Relaxed structures from a DFT study of these cases:
- Cl in place of one Si atom in the top plane of the Si-terminated NiSi2(111) surface
- Cl in place of one Si atom 1.4 Å below the Si-terminated NiSi2(111) surface
- Cl in place of one Si atom 3.0 Å below the Si-terminated NiSi2(111) surface
- Cl in place of one Si atom 4.6 Å below the Si-terminated NiSi2(111) surface

They can include metastable forms, forms that only their symmetry keeps from distorting, and reference structures, such as a clean host or a free molecule. Many lattices were held, and may come from another functional. Learned potentials proposed many of the starting structures, and made any amorphous part.

A slab (1 Cl, 16 Ni and 31 Si atoms), relaxed in rev-vdW-DF2 with the first 16 atoms held:
48
Lattice="7.6835 0 0 -3.8417 6.6541 0 0 0 24.5" pbc="T T F"
Si 0 2.218 5.5
Si 3.842 2.218 5.5
Si -1.921 5.545 5.5
Si 1.921 5.545 5.5
Ni 1.921 1.109 6.284
Ni 5.763 1.109 6.284
Ni 0 4.436 6.284
Ni 3.842 4.436 6.284
Si 0 0 7.068
Si 3.842 0 7.068
Si -1.921 3.327 7.068
Si 1.921 3.327 7.068
Si 1.921 1.109 8.637
Si 5.763 1.109 8.637
Si 0 4.436 8.637
Si 3.842 4.436 8.637
Ni 0 0.004 9.43
Ni 3.842 0.004 9.398
Ni 1.932 3.323 9.425
Ni 5.751 3.323 9.425
Si 0 2.231 10.228
Si -1.912 5.547 10.226
Si 1.913 5.547 10.226
Si 3.842 2.203 10.262
Si 0.001 0.023 11.796
Si 1.935 3.327 11.797
Si 5.75 3.327 11.797
Si 0.001 6.649 11.765
Ni 3.843 2.178 12.635
Ni 0.001 2.262 12.552
Ni -1.908 5.554 12.555
Ni 1.909 5.554 12.555
Si 3.843 4.444 13.318
Si 1.884 1.097 13.426
Si 5.802 1.097 13.426
Si 0.001 4.47 13.417
Si 0.002 2.297 14.911
Si 3.843 2.13 15.024
Si -1.94 5.533 14.97
Si 1.944 5.533 14.97
Ni 3.844 4.345 15.546
Ni 1.853 1.101 15.733
Ni 5.834 1.101 15.731
Ni 0.002 4.454 15.716
Si -1.943 3.371 16.421
Si 1.947 3.371 16.421
Si 0.002 6.644 16.458
Cl 0.003 0.601 17.269

A slab (1 Cl, 16 Ni and 31 Si atoms), relaxed in rev-vdW-DF2 with the first 16 atoms held:
48
Lattice="7.6835 0 0 -3.8417 6.6541 0 0 0 24.5" pbc="T T F"
Si 0 2.218 5.5
Si 3.842 2.218 5.5
Si -1.921 5.545 5.5
Si 1.921 5.545 5.5
Ni 1.921 1.109 6.284
Ni 5.763 1.109 6.284
Ni 0 4.436 6.284
Ni 3.842 4.436 6.284
Si 0 0 7.068
Si 3.842 0 7.068
Si -1.921 3.327 7.068
Si 1.921 3.327 7.068
Si 1.921 1.109 8.637
Si 5.763 1.109 8.637
Si 0 4.436 8.637
Si 3.842 4.436 8.637
Ni 3.844 0.005 9.415
Ni 7.68 0.002 9.435
Ni 1.922 3.326 9.418
Ni 5.759 3.323 9.415
Si 0 2.225 10.227
Si 3.841 2.218 10.234
Si -1.916 5.542 10.219
Si 1.915 5.542 10.227
Si 7.681 0.001 11.802
Si -1.919 3.325 11.79
Si 1.921 3.327 11.791
Si 0.003 6.653 11.79
Ni -1.91 5.539 12.536
Ni 0.005 2.236 12.558
Ni 3.84 2.219 12.581
Ni 1.908 5.532 12.558
Si 1.903 1.096 13.335
Si 3.844 4.458 13.335
Si 5.791 1.093 13.351
Si -0.002 4.437 13.398
Si 0.006 2.184 15.031
Si 3.865 2.205 14.986
Si -1.905 5.536 14.976
Si 1.954 5.557 15.031
Ni 1.968 1.107 15.579
Ni 5.746 1.119 15.608
Ni 0.02 4.425 15.646
Ni 3.867 4.396 15.579
Si -1.905 3.312 16.431
Si 1.933 3.32 16.385
Si 0.022 6.648 16.431
Cl 2.024 3.269 18.475

A slab (1 Cl, 16 Ni and 31 Si atoms), relaxed in rev-vdW-DF2 with the first 16 atoms held:
48
Lattice="7.6835 0 0 -3.8417 6.6541 0 0 0 24.5" pbc="T T F"
Si 0 2.218 5.5
Si 3.842 2.218 5.5
Si -1.921 5.545 5.5
Si 1.921 5.545 5.5
Ni 1.921 1.109 6.284
Ni 5.763 1.109 6.284
Ni 0 4.436 6.284
Ni 3.842 4.436 6.284
Si 0 0 7.068
Si 3.842 0 7.068
Si -1.921 3.327 7.068
Si 1.921 3.327 7.068
Si 1.921 1.109 8.637
Si 5.763 1.109 8.637
Si 0 4.436 8.637
Si 3.842 4.436 8.637
Ni 3.842 -0.001 9.424
Ni 7.683 -0.001 9.424
Ni -1.921 3.327 9.401
Ni 1.921 3.328 9.424
Si -0.009 2.223 10.221
Si 3.851 2.223 10.221
Si -1.921 5.535 10.221
Si 1.921 5.545 10.233
Si -1.92 3.327 11.779
Si 1.921 3.346 11.798
Si 0.017 6.645 11.798
Si 3.826 6.645 11.798
Ni -0.026 2.233 12.542
Ni 3.869 2.234 12.542
Ni -1.92 5.514 12.542
Ni 1.921 5.545 12.556
Si 1.922 1.109 13.192
Si 5.763 1.081 13.417
Si 0.024 4.45 13.417
Si 3.818 4.45 13.417
Si -0.023 2.231 14.931
Si 3.864 2.231 14.931
Si -1.921 5.518 14.932
Ni 1.921 1.109 15.411
Ni 5.762 1.173 15.752
Ni -0.055 4.404 15.751
Ni 3.896 4.404 15.751
Cl 1.92 5.547 16.067
Si -1.922 3.328 16.549
Si 0.28 0.162 16.617
Si 3.56 0.162 16.619
Si 1.921 3.004 16.615

A slab (1 Cl, 16 Ni and 31 Si atoms), relaxed in rev-vdW-DF2 with the first 16 atoms held:
48
Lattice="7.6835 0 0 -3.8417 6.6541 0 0 0 24.5" pbc="T T F"
Si 0 2.218 5.5
Si 3.842 2.218 5.5
Si -1.921 5.545 5.5
Si 1.921 5.545 5.5
Ni 1.921 1.109 6.284
Ni 5.763 1.109 6.284
Ni 0 4.436 6.284
Ni 3.842 4.436 6.284
Si 0 0 7.068
Si 3.842 0 7.068
Si -1.921 3.327 7.068
Si 1.921 3.327 7.068
Si 1.921 1.109 8.637
Si 5.763 1.109 8.637
Si 0 4.436 8.637
Si 3.842 4.436 8.637
Ni 3.845 0.001 9.409
Ni 7.68 0.001 9.408
Ni -1.921 3.326 9.422
Ni 1.921 3.325 9.417
Si -0.005 2.219 10.241
Si 3.846 2.219 10.241
Si -1.921 5.545 10.223
Si 1.921 5.545 10.216
Si 3.855 0.003 11.795
Si 7.67 0.003 11.795
Si -1.921 3.332 11.83
Si 1.921 3.336 11.801
Ni 1.921 5.546 12.508
Ni -1.921 5.559 12.517
Ni -0.003 2.225 12.554
Ni 3.844 2.224 12.554
Si 1.921 1.118 13.34
Si 5.762 1.059 13.427
Si 0.033 4.468 13.38
Si 3.809 4.468 13.38
Si -1.921 5.521 14.902
Si 0.018 2.209 14.966
Si 3.823 2.209 14.966
Ni 1.921 1.065 15.618
Ni -0.027 4.411 15.64
Ni 3.869 4.411 15.641
Ni 5.763 1.159 15.694
Si 0.026 6.621 16.274
Si 3.815 6.621 16.274
Si -1.921 3.342 16.444
Si 1.921 3.381 16.416
Cl 1.917 3.06 18.494

A slab (1 Cl, 16 Ni and 31 Si atoms), relaxed in rev-vdW-DF2 with the first 16 atoms held:
48
Lattice="7.6835 0 0 -3.8417 6.6541 0 0 0 24.5" pbc="T T F"
Si 0 2.218 5.5
Si 3.842 2.218 5.5
Si -1.921 5.545 5.5
Si 1.921 5.545 5.5
Ni 1.921 1.109 6.284
Ni 5.763 1.109 6.284
Ni 0 4.436 6.284
Ni 3.842 4.436 6.284
Si 0 0 7.068
Si 3.842 0 7.068
Si -1.921 3.327 7.068
Si 1.921 3.327 7.068
Si 1.921 1.109 8.637
Si 5.763 1.109 8.637
Si 0 4.436 8.637
Si 3.842 4.436 8.637
Ni 3.859 0.016 9.395
Ni 7.678 0.003 9.398
Ni 5.757 3.304 9.395
Ni 1.929 3.322 9.457
Si -1.917 5.543 10.162
Si 0.004 2.227 10.288
Si 3.831 2.224 10.302
Si 1.915 5.537 10.288
Si 3.835 0.04 11.754
Si 7.617 0.038 11.771
Si 5.724 3.312 11.755
Si 1.865 3.359 11.912
Ni -2.052 5.62 12.391
Ni -0.035 2.177 12.62
Ni 3.817 2.231 12.644
Ni 1.939 5.595 12.62
Si 1.881 1.118 13.425
Si 3.814 4.464 13.425
Si 5.764 1.108 13.452
Cl -0.681 4.829 13.864
Si 3.993 2.13 15.021
Si 0.185 2.184 15.098
Si 2.043 5.401 15.098
Si -1.664 5.396 15.733
Ni 2.121 0.996 15.769
Ni 5.906 1.026 15.779
Ni 4.04 4.318 15.769
Ni 0.277 4.276 16.364
Si -3.727 6.587 16.404
Si 2.2 3.166 16.624
Si -1.762 3.132 16.695
Si 0.248 6.614 16.695

A slab (1 Cl, 16 Ni and 31 Si atoms), relaxed in rev-vdW-DF2 with the first 16 atoms held:
48
Lattice="7.6835 0 0 -3.8417 6.6541 0 0 0 24.5" pbc="T T F"
Si 0 2.218 5.5
Si 3.842 2.218 5.5
Si -1.921 5.545 5.5
Si 1.921 5.545 5.5
Ni 1.921 1.109 6.284
Ni 5.763 1.109 6.284
Ni 0 4.436 6.284
Ni 3.842 4.436 6.284
Si 0 0 7.068
Si 3.842 0 7.068
Si -1.921 3.327 7.068
Si 1.921 3.327 7.068
Si 1.921 1.109 8.637
Si 5.763 1.109 8.637
Si 0 4.436 8.637
Si 3.842 4.436 8.637
Ni 0 0 9.41
Ni 3.842 0.003 9.43
Ni 1.924 3.325 9.429
Ni 5.76 3.325 9.429
Si 0 2.207 10.258
Si 3.842 2.218 10.253
Si -1.93 5.55 10.258
Si 1.93 5.551 10.258
Si 0 0 11.759
Si 3.842 0.125 11.763
Si 2.029 3.265 11.763
Si 5.655 3.265 11.763
Ni 0 2.118 12.609
Ni -2.007 5.595 12.61
Ni 2.007 5.595 12.61
Ni 3.842 2.218 12.693
Cl 0 4.436 13.03
Si 1.917 1.107 13.489
Si 5.766 1.107 13.489
Si 3.842 4.44 13.489
Si 0 2.186 15.072
Si 3.842 2.218 15.059
Si -1.948 5.56 15.072
Si 1.949 5.561 15.072
Ni 1.932 1.115 15.804
Ni 5.751 1.115 15.804
Ni 3.842 4.423 15.804
Ni 0 4.436 15.864
Si 0 0 16.522
Si -1.9 3.338 16.499
Si 1.9 3.338 16.499
Si 0 6.63 16.498

A slab (1 Cl, 16 Ni and 31 Si atoms), relaxed in rev-vdW-DF2 with the first 16 atoms held:
48
Lattice="7.6835 0 0 -3.8417 6.6541 0 0 0 24.5" pbc="T T F"
Si 0 2.218 5.5
Si 3.842 2.218 5.5
Si -1.921 5.545 5.5
Si 1.921 5.545 5.5
Ni 1.921 1.109 6.284
Ni 5.763 1.109 6.284
Ni 0 4.436 6.284
Ni 3.842 4.436 6.284
Si 0 0 7.068
Si 3.842 0 7.068
Si -1.921 3.327 7.068
Si 1.921 3.327 7.068
Si 1.921 1.109 8.637
Si 5.763 1.109 8.637
Si 0 4.436 8.637
Si 3.842 4.436 8.637
Ni 0 0 9.367
Ni 3.842 0.003 9.403
Ni 1.923 3.326 9.403
Ni 5.761 3.326 9.404
Si 0 2.221 10.231
Si 3.842 2.218 10.236
Si -1.918 5.544 10.231
Si 1.918 5.543 10.23
Si -1.917 3.329 11.769
Si 1.914 3.33 11.769
Si -0.001 6.647 11.769
Cl 0 0 12.362
Ni 3.839 2.217 12.582
Ni -0.002 2.321 12.665
Ni -1.832 5.493 12.665
Ni 1.831 5.492 12.665
Si 2.035 1.175 13.503
Si 5.645 1.175 13.501
Si 3.841 4.301 13.501
Si -0.001 4.435 13.505
Si 0 2.232 15.047
Si -1.908 5.537 15.047
Si 1.907 5.536 15.047
Si 3.841 2.217 15.064
Ni 1.922 1.109 15.783
Ni 5.761 1.109 15.781
Ni 0 4.435 15.817
Ni 3.841 4.433 15.781
Si -1.913 3.331 16.526
Si 1.912 3.331 16.527
Si -0.001 6.643 16.527
Si 3.841 6.653 16.476
